Relaxed structures from a DFT study of one Ag atom on free-standing monolayer 1H-WSe2 with a vacancy of one W and three of its Se neighbours (cut from the upper face)

They can include metastable forms and reference structures, such as a clean host or a free molecule. Learned potentials proposed many of the starting structures, and made any amorphous part.

A slab (2 Se and 1 W atoms), relaxed in r2SCAN+rVV10:
3
Lattice="3.2992 0 0 -1.6496 2.8572 0 0 0 17" pbc="T T F"
Se 1.65 0.952 6.835
W 0 1.905 8.5
Se 1.65 0.952 10.165

A slab (51 Se and 26 W atoms), relaxed in r2SCAN+rVV10:
77
Lattice="14.8463 8.5715 0 -14.8463 8.5715 0 0 0 17" pbc="T T F"
Se -3.316 1.914 6.764
Se 3.312 1.914 6.764
Se -1.68 4.848 6.78
Se 1.676 4.848 6.78
Se -9.811 7.601 6.78
Se 9.807 7.602 6.78
Se -3.362 13.266 6.78
Se -0.002 13.316 6.764
Se 3.357 13.266 6.78
Se -8.211 4.74 6.891
Se 8.207 4.74 6.891
Se -4.943 4.75 6.896
Se 4.939 4.75 6.896
Se -6.574 7.61 6.903
Se -3.306 7.648 6.903
Se 3.302 7.648 6.903
Se 6.57 7.61 6.903
Se -0.002 7.665 6.891
Se -8.265 10.476 6.896
Se -4.973 10.459 6.903
Se -1.645 10.49 6.896
Se 1.641 10.49 6.896
Se 4.969 10.459 6.903
Se 8.26 10.476 6.896
Se -0.002 1.773 7.072
Se -13.313 7.686 7.072
Se 13.309 7.686 7.072
W -1.644 2.95 8.356
W 1.64 2.95 8.355
W -11.473 8.519 8.355
W 11.469 8.519 8.356
W -1.736 14.247 8.356
W 1.731 14.247 8.355
W -4.89 2.822 8.53
W 4.886 2.822 8.53
W -9.91 5.721 8.498
W -3.282 5.723 8.547
W -0.002 5.703 8.498
W 3.278 5.723 8.547
W 9.906 5.721 8.498
W -8.252 8.551 8.547
W 8.248 8.551 8.547
W -3.318 11.441 8.547
W 3.314 11.441 8.547
W -0.002 11.5 8.53
W -6.58 5.706 8.565
W 6.575 5.706 8.565
W -4.951 8.572 8.583
W -1.655 8.595 8.565
W 1.65 8.594 8.565
W 4.947 8.572 8.583
W -6.618 11.415 8.565
W 6.614 11.415 8.565
Se -3.055 1.763 10.095
Se 3.05 1.763 10.095
Se -0.002 13.619 10.095
Se -4.91 4.721 10.211
Se -1.61 4.704 10.16
Se 1.606 4.704 10.16
Se 4.905 4.721 10.211
Se -8.267 4.772 10.201
Se 8.263 4.772 10.201
Se -9.971 7.613 10.16
Se -6.611 7.61 10.236
Se -3.288 7.615 10.236
Se -0.002 7.6 10.201
Se 3.284 7.615 10.236
Se 6.607 7.61 10.236
Se 9.967 7.613 10.16
Se -8.307 10.462 10.211
Se -4.954 10.491 10.236
Se -1.637 10.533 10.211
Se 1.632 10.533 10.211
Se 4.949 10.491 10.236
Se 8.302 10.462 10.211
Se -3.272 13.399 10.16
Se 3.267 13.399 10.16

A slab (1 Ag, 51 Se and 26 W atoms, net moment 1 μB), relaxed in r2SCAN+rVV10:
78
Lattice="14.8463 8.5715 0 -14.8463 8.5715 0 0 0 17" pbc="T T F"
Se -3.291 1.901 6.757
Se -1.663 4.81 6.775
Se 1.692 4.816 6.798
Se 9.851 7.606 6.778
Ag -13.53 7.816 6.753
Se -3.32 13.272 6.804
Se -4.954 4.746 6.891
Se 4.938 4.749 6.883
Se -8.253 4.764 6.925
Se -9.929 7.593 6.899
Se -6.612 7.602 6.908
Se -3.313 7.628 6.88
Se 3.309 7.647 6.89
Se 6.584 7.626 6.88
Se 0.004 7.655 6.868
Se -11.566 10.406 6.87
Se -8.269 10.459 6.891
Se -4.968 10.454 6.89
Se -1.646 10.492 6.885
Se 1.653 10.503 6.891
Se 4.956 10.496 6.908
Se 8.258 10.487 6.892
Se -6.625 13.313 6.871
Se 0.05 13.38 6.867
Se 3.304 13.375 6.9
Se 0.087 1.742 7.051
Se -1.45 16.204 7.092
W -1.605 2.903 8.351
W 1.631 2.962 8.429
W 11.527 8.514 8.356
W -1.74 14.24 8.439
W -4.878 2.816 8.519
W 4.919 2.844 8.546
W -3.277 5.704 8.528
W 0.007 5.701 8.486
W 3.288 5.727 8.544
W 6.585 5.717 8.538
W -1.659 8.58 8.538
W 1.652 8.592 8.549
W 8.267 8.556 8.529
W -3.318 11.431 8.546
W -0.004 11.46 8.548
W -4.931 14.287 8.491
W -9.919 5.727 8.583
W -6.586 5.701 8.576
W -11.569 8.532 8.577
W -8.269 8.562 8.566
W -4.955 8.56 8.564
W 4.955 8.583 8.564
W -6.615 11.415 8.55
W 6.615 11.424 8.576
W 3.297 11.451 8.566
W 1.663 14.322 8.574
Se -13.493 7.793 9.922
Se -3.04 1.76 10.086
Se -1.598 4.681 10.137
Se 9.991 7.617 10.141
Se 3.159 1.926 10.176
Se -4.896 4.711 10.202
Se -8.242 4.758 10.241
Se 1.602 4.754 10.188
Se 4.935 4.756 10.205
Se 8.262 4.778 10.181
Se -9.937 7.643 10.247
Se -6.603 7.611 10.235
Se -3.287 7.597 10.211
Se -0.007 7.599 10.18
Se 3.294 7.626 10.219
Se 6.622 7.618 10.211
Se -8.28 10.48 10.22
Se -4.959 10.476 10.221
Se -1.652 10.488 10.206
Se 1.631 10.5 10.219
Se 4.953 10.484 10.236
Se 8.318 10.455 10.203
Se -3.316 13.374 10.192
Se -0.083 13.437 10.185
Se 3.255 13.357 10.244

A slab (1 Ag, 51 Se and 26 W atoms, net moment 1 μB), relaxed in r2SCAN+rVV10:
78
Lattice="14.8463 8.5715 0 -14.8463 8.5715 0 0 0 17" pbc="T T F"
Ag 13.518 9.332 5.873
Se -3.27 1.888 7.667
Se -1.66 4.794 7.67
Se 1.68 4.789 7.683
Se 0.005 7.644 7.746
Se 9.864 7.612 7.67
Se -11.567 10.396 7.743
Se -6.618 13.317 7.747
Se -3.307 13.293 7.684
Se 0.06 13.391 7.745
Se -4.955 4.747 7.781
Se 4.938 4.746 7.755
Se -8.263 4.771 7.811
Se -9.94 7.597 7.772
Se -6.611 7.601 7.781
Se -3.311 7.622 7.758
Se 3.309 7.64 7.759
Se 6.59 7.628 7.758
Se -8.265 10.457 7.763
Se -4.962 10.457 7.759
Se -1.641 10.494 7.756
Se 1.657 10.501 7.763
Se 4.958 10.496 7.781
Se 8.258 10.489 7.781
Se 3.297 13.381 7.772
Se 0.053 1.686 8.041
Se -1.433 16.253 8.044
W -1.619 2.922 9.29
W 1.652 2.943 9.329
W 11.506 8.512 9.291
W -1.724 14.24 9.33
W -4.892 2.824 9.416
W -3.276 5.704 9.416
W 0.005 5.696 9.373
W 3.286 5.722 9.414
W 6.587 5.715 9.411
W -8.266 8.559 9.436
W -4.956 8.564 9.435
W -1.655 8.581 9.412
W 1.656 8.588 9.42
W 4.952 8.581 9.435
W 8.269 8.557 9.416
W -9.924 11.41 9.417
W -6.61 11.415 9.42
W -3.313 11.436 9.414
W 0.003 11.461 9.418
W 3.3 11.451 9.436
W -4.93 14.291 9.374
W -9.935 5.736 9.463
W -6.59 5.708 9.457
W -11.559 8.542 9.458
W 6.608 11.425 9.457
W 1.67 14.311 9.459
Se -13.666 7.89 10.438
Se -3.067 1.771 11.004
Se 3.175 1.92 11.066
Se -4.906 4.722 11.092
Se -1.6 4.712 11.051
Se -8.254 4.765 11.118
Se 1.611 4.752 11.066
Se 4.936 4.752 11.075
Se 8.26 4.772 11.056
Se -6.603 7.619 11.112
Se -3.288 7.607 11.086
Se -0.002 7.603 11.056
Se 3.294 7.62 11.089
Se 6.614 7.615 11.086
Se 9.966 7.601 11.052
Se -9.946 7.659 11.126
Se -8.273 10.48 11.088
Se -4.953 10.481 11.089
Se -1.647 10.491 11.076
Se 1.634 10.495 11.088
Se 4.947 10.48 11.112
Se 8.304 10.46 11.092
Se -3.311 13.371 11.067
Se -0.075 13.433 11.067
Se 3.24 13.355 11.127

A slab (1 Ag, 51 Se and 26 W atoms, net moment 1 μB), relaxed in r2SCAN+rVV10:
78
Lattice="14.8463 8.5715 0 -14.8463 8.5715 0 0 0 17" pbc="T T F"
Se -3.279 1.898 6.74
Se 0.042 1.882 6.707
Se -1.672 4.837 6.708
Se 1.679 4.817 6.739
Se 9.825 7.608 6.709
Se -3.329 13.287 6.739
Se -1.6 16.175 6.717
Se 4.915 4.731 6.834
Se 8.193 4.732 6.813
Se -3.32 7.641 6.842
Se 6.573 7.632 6.842
Se 0.002 7.688 6.812
Se 3.3 7.654 6.846
Se -4.974 10.464 6.847
Se -1.636 10.527 6.834
Se -8.263 4.775 6.935
Se -4.96 4.753 6.86
Se -9.974 7.571 6.916
Se -6.63 7.605 6.892
Se -11.606 10.325 6.895
Se -8.296 10.441 6.861
Se 1.66 10.543 6.861
Se 4.949 10.518 6.892
Se 8.253 10.497 6.861
Se 3.306 13.431 6.915
Se 0.106 13.467 6.894
W -1.54 2.948 8.296
W 1.52 2.945 8.346
W 11.526 8.438 8.298
Ag -14.623 8.46 8.263
W -1.787 14.358 8.347
W -0.003 5.723 8.419
W 9.892 5.719 8.42
W -4.88 2.821 8.484
W 4.9 2.841 8.51
W -3.272 5.702 8.483
W 3.27 5.715 8.488
W 6.566 5.711 8.489
W -4.958 8.576 8.526
W -1.659 8.608 8.488
W 1.648 8.612 8.504
W 4.944 8.583 8.527
W 8.275 8.56 8.484
W -6.631 11.416 8.504
W -3.311 11.46 8.488
W -0.007 11.486 8.51
W -9.912 5.727 8.621
W -6.576 5.706 8.564
W -11.568 8.446 8.647
W -8.286 8.56 8.559
W 6.62 11.42 8.564
W 3.294 11.474 8.558
W 1.752 14.373 8.646
Se -3.011 1.744 9.987
Se 3.106 1.941 10.119
Se -1.574 4.695 10.098
Se 1.564 4.729 10.116
Se 8.251 4.781 10.126
Se -0.012 7.613 10.126
Se 9.996 7.594 10.1
Se -3.311 13.429 10.117
Se -0.124 13.49 10.119
Se -8.21 4.744 10.246
Se -4.872 4.71 10.176
Se 4.912 4.757 10.161
Se -6.588 7.626 10.213
Se -3.279 7.609 10.16
Se 3.275 7.615 10.17
Se 6.62 7.613 10.161
Se -13.335 7.703 10.241
Se 8.335 10.443 10.176
Se -8.293 10.496 10.188
Se -4.953 10.505 10.17
Se -1.659 10.517 10.161
Se 1.613 10.512 10.188
Se 4.951 10.47 10.213
Se -9.895 7.646 10.293
Se 3.281 13.325 10.292

A slab (1 Ag, 51 Se and 26 W atoms, net moment 1 μB), relaxed in r2SCAN+rVV10:
78
Lattice="14.8463 8.5715 0 -14.8463 8.5715 0 0 0 17" pbc="T T F"
Se 9.825 7.593 6.746
Se -3.265 1.897 6.773
Se -1.652 4.795 6.776
Se 1.678 4.752 6.817
Se 0.01 7.642 6.85
Se -6.632 13.308 6.841
Se -3.321 13.295 6.791
Se -1.629 16.16 6.827
Se 4.93 4.744 6.866
Se -8.253 4.779 6.913
Se -4.945 4.755 6.876
Se -9.945 7.605 6.897
Se -6.61 7.609 6.887
Se -3.304 7.633 6.858
Se 3.303 7.632 6.859
Se 6.578 7.623 6.851
Se -11.575 10.391 6.865
Se -8.272 10.459 6.877
Se -4.961 10.463 6.862
Se -1.632 10.507 6.85
Se 1.66 10.512 6.864
Se 4.963 10.497 6.878
Se 8.269 10.498 6.866
Se 0.081 13.433 6.864
Se 3.317 13.389 6.876
Se 0.054 1.534 7.335
W 11.494 8.499 8.344
W -1.58 2.927 8.388
W -1.725 14.301 8.417
W -4.874 2.827 8.504
W 4.92 2.845 8.538
W 1.661 2.909 8.478
W -3.272 5.715 8.517
W 0.007 5.696 8.486
W 3.287 5.723 8.529
W 6.585 5.715 8.513
W 9.895 5.717 8.466
W -4.949 8.571 8.538
W -1.648 8.593 8.511
W 1.659 8.593 8.52
W 4.949 8.579 8.531
W 8.26 8.561 8.498
W -6.609 11.419 8.526
W -3.303 11.441 8.512
W 0.005 11.476 8.515
W 3.31 11.456 8.537
W -9.92 5.732 8.58
W -6.579 5.711 8.559
W -11.544 8.561 8.595
W -8.263 8.561 8.551
W 6.62 11.427 8.551
W 1.729 14.308 8.594
Se 1.271 16.39 9.716
Se -3.065 1.773 10.092
Se 9.95 7.606 10.127
Ag 13.483 7.912 10.122
Se 3.206 1.93 10.212
Se -4.893 4.724 10.188
Se -1.604 4.719 10.156
Se -8.233 4.76 10.223
Se 1.612 4.759 10.187
Se 4.941 4.765 10.189
Se 8.255 4.774 10.161
Se -6.59 7.621 10.217
Se -3.279 7.619 10.186
Se 0.001 7.612 10.158
Se 3.294 7.629 10.194
Se 6.615 7.621 10.179
Se -9.925 7.655 10.249
Se -8.263 10.485 10.2
Se -4.944 10.489 10.191
Se -1.64 10.503 10.176
Se 1.636 10.504 10.185
Se 4.959 10.477 10.205
Se 8.315 10.459 10.179
Se -3.31 13.387 10.15
Se -0.069 13.443 10.155
Se 3.278 13.332 10.254

A slab (1 Ag, 51 Se and 26 W atoms, net moment 1 μB), relaxed in r2SCAN+rVV10:
78
Lattice="14.8463 8.5715 0 -14.8463 8.5715 0 0 0 17" pbc="T T F"
Se -13.12 7.575 6.745
Se -3.286 1.897 6.806
Se 3.283 1.91 6.802
Se -1.674 4.84 6.808
Se 1.667 4.854 6.803
Se -9.808 7.587 6.795
Se 9.819 7.601 6.809
Se -3.369 13.273 6.806
Se -0.013 13.343 6.803
Se 3.37 13.272 6.796
Se -8.198 4.733 6.905
Se -4.934 4.743 6.92
Se 8.195 4.741 6.911
Se 4.924 4.756 6.915
Se -6.577 7.607 6.921
Se -3.308 7.645 6.923
Se 6.572 7.613 6.923
Se -0.009 7.676 6.91
Se 3.297 7.655 6.923
Se -8.28 10.478 6.908
Se -4.981 10.461 6.923
Se -1.658 10.5 6.916
Se 1.632 10.503 6.908
Se 4.97 10.464 6.921
Se 8.272 10.472 6.92
Se 0.024 1.722 7.133
Se -1.476 16.263 7.14
W -1.607 2.952 8.393
W 1.593 2.986 8.403
W -11.503 8.498 8.363
W 11.487 8.488 8.394
W -1.785 14.269 8.406
W 1.732 14.282 8.365
W 4.874 2.829 8.545
W -9.896 5.713 8.511
W -0.005 5.718 8.522
W 9.893 5.717 8.523
W -0.013 11.506 8.546
W -4.881 2.818 8.555
W -6.576 5.702 8.584
W -3.279 5.721 8.571
W 3.269 5.731 8.57
W 6.564 5.708 8.584
W -8.263 8.556 8.557
W -4.956 8.572 8.599
W -1.662 8.604 8.584
W 1.645 8.609 8.582
W 4.945 8.577 8.599
W 8.253 8.55 8.572
W -6.633 11.414 8.583
W -3.33 11.446 8.571
W 3.305 11.449 8.557
W 6.62 11.415 8.585
Se -3.039 1.756 10.116
Se 3.042 1.775 10.106
Ag -13.496 7.793 10.103
Se -0.016 13.616 10.11
Se -4.906 4.719 10.234
Se -1.604 4.714 10.192
Se 1.594 4.736 10.204
Se 4.894 4.725 10.231
Se -8.259 4.768 10.222
Se 8.245 4.769 10.221
Se -9.974 7.608 10.167
Se -6.62 7.611 10.248
Se -0.008 7.618 10.221
Se 9.962 7.604 10.193
Se -8.322 10.461 10.227
Se -1.645 10.541 10.232
Se 1.626 10.546 10.227
Se 4.945 10.498 10.248
Se 8.307 10.46 10.234
Se -3.304 13.394 10.204
Se 3.27 13.405 10.167
Se -3.292 7.618 10.255
Se 3.279 7.629 10.253
Se 6.602 7.613 10.255
Se -4.968 10.489 10.253

A slab (1 Ag, 51 Se and 26 W atoms, net moment 1 μB), relaxed in r2SCAN+rVV10:
78
Lattice="14.8463 8.5715 0 -14.8463 8.5715 0 0 0 17" pbc="T T F"
Se -1.664 4.827 6.745
Se 0.037 1.893 6.826
Se 1.672 4.787 6.791
Se 0.005 7.649 6.841
Se 9.866 7.59 6.773
Se 11.571 10.437 6.773
Se -3.277 13.3 6.817
Se -4.958 4.721 6.867
Se 4.931 4.718 6.851
Se -9.938 7.564 6.877
Se -6.61 7.584 6.88
Se -3.313 7.622 6.851
Se 3.305 7.623 6.861
Se 6.583 7.604 6.858
Se -11.59 10.345 6.865
Se -8.272 10.436 6.865
Se -4.958 10.454 6.859
Se -1.643 10.49 6.866
Se 1.652 10.494 6.876
Se 4.951 10.479 6.887
Se 8.255 10.464 6.876
Se -6.613 13.3 6.85
Se 6.581 13.317 6.913
Se 0.059 13.388 6.865
Se 3.288 13.371 6.896
Se -1.304 16.316 7.336
W -1.612 2.929 8.343
W 1.602 2.903 8.42
W 11.517 8.459 8.388
W -3.284 5.696 8.499
W -0.004 5.703 8.466
W 3.288 5.7 8.512
W 6.581 5.69 8.511
W -8.266 8.536 8.538
W 8.26 8.535 8.517
W -4.955 8.555 8.531
W -1.657 8.57 8.513
W 1.653 8.574 8.525
W 4.949 8.56 8.537
W -9.935 11.387 8.517
W -6.612 11.397 8.521
W -3.313 11.422 8.529
W -0.003 11.447 8.537
W 9.96 11.366 8.504
W -1.691 14.238 8.479
W -4.931 14.276 8.486
W -6.586 5.683 8.552
W -11.527 8.48 8.596
W 3.301 11.435 8.55
W 6.611 11.401 8.559
W 1.66 14.276 8.594
W 4.922 14.283 8.58
Se -13.558 7.835 9.715
Ag -0.109 1.5 10.121
Se -1.611 4.71 10.127
Se 1.598 4.734 10.149
Se 11.78 10.325 10.089
Se 3.172 1.897 10.157
Se -4.899 4.699 10.179
Se 4.93 4.728 10.177
Se -6.593 7.596 10.206
Se -3.292 7.591 10.179
Se -0.007 7.595 10.161
Se 3.29 7.597 10.19
Se 6.608 7.59 10.186
Se 9.955 7.588 10.157
Se 8.308 10.434 10.188
Se -8.278 10.461 10.187
Se -4.96 10.463 10.195
Se -1.655 10.469 10.189
Se 1.634 10.473 10.199
Se 4.951 10.456 10.216
Se -6.593 13.323 10.159
Se 3.254 13.327 10.248
Se 6.608 13.308 10.224
Se -3.317 13.354 10.187
Se -0.068 13.389 10.211
Se -9.906 7.625 10.255

A slab (51 Se and 26 W atoms), relaxed in r2SCAN+rVV10:
77
Lattice="14.8463 8.5715 0 -14.8463 8.5715 0 0 0 17" pbc="T T F"
Se -3.295 1.907 6.762
Se -1.669 4.819 6.776
Se 1.686 4.792 6.811
Se 9.841 7.614 6.775
Se -11.557 10.416 6.846
Se -3.305 13.293 6.809
Se 0.05 13.378 6.841
Se -8.268 4.778 6.926
Se -4.961 4.752 6.893
Se 4.94 4.758 6.879
Se 8.229 4.753 6.867
Se -9.938 7.61 6.89
Se -6.613 7.609 6.901
Se -3.317 7.634 6.876
Se 0.002 7.646 6.867
Se 3.305 7.646 6.881
Se 6.58 7.633 6.876
Se -8.264 10.468 6.887
Se -4.965 10.464 6.881
Se -1.647 10.492 6.878
Se 1.653 10.5 6.885
Se 4.955 10.5 6.9
Se 8.254 10.499 6.893
Se 3.292 13.38 6.888
Se 0.061 1.691 7.177
Se -1.434 16.249 7.172
W -1.625 2.922 8.359
W 11.506 8.525 8.358
W -1.702 14.234 8.447
W -4.882 2.823 8.524
W 4.919 2.849 8.539
W 1.671 2.936 8.45
W -3.287 5.716 8.53
W 0.001 5.696 8.493
W 3.289 5.732 8.54
W 6.589 5.724 8.534
W 9.917 5.729 8.492
W -1.659 8.581 8.533
W 1.651 8.589 8.543
W 8.257 8.567 8.529
W -6.608 11.425 8.544
W -3.316 11.435 8.539
W -0.005 11.465 8.537
W -9.942 5.745 8.577
W -6.595 5.712 8.573
W -11.554 8.581 8.563
W -8.266 8.566 8.556
W -4.959 8.57 8.558
W 4.949 8.588 8.558
W 6.605 11.433 8.573
W 3.298 11.454 8.554
W 1.64 14.294 8.558
Se -13.679 7.901 9.477
Se -3.047 1.763 10.101
Se -1.614 4.699 10.145
Se 9.973 7.627 10.144
Se 3.184 1.926 10.197
Se -4.907 4.723 10.203
Se -8.262 4.774 10.233
Se 1.611 4.755 10.185
Se 4.939 4.763 10.2
Se 8.265 4.785 10.178
Se -6.607 7.621 10.232
Se -3.292 7.61 10.208
Se -0.007 7.6 10.178
Se 3.292 7.628 10.215
Se 6.614 7.625 10.208
Se -9.956 7.668 10.238
Se -8.272 10.488 10.208
Se -4.956 10.485 10.215
Se -1.65 10.491 10.199
Se 1.631 10.499 10.207
Se 4.946 10.49 10.231
Se 8.306 10.466 10.203
Se -3.307 13.378 10.183
Se -0.071 13.429 10.194
Se 3.229 13.368 10.236
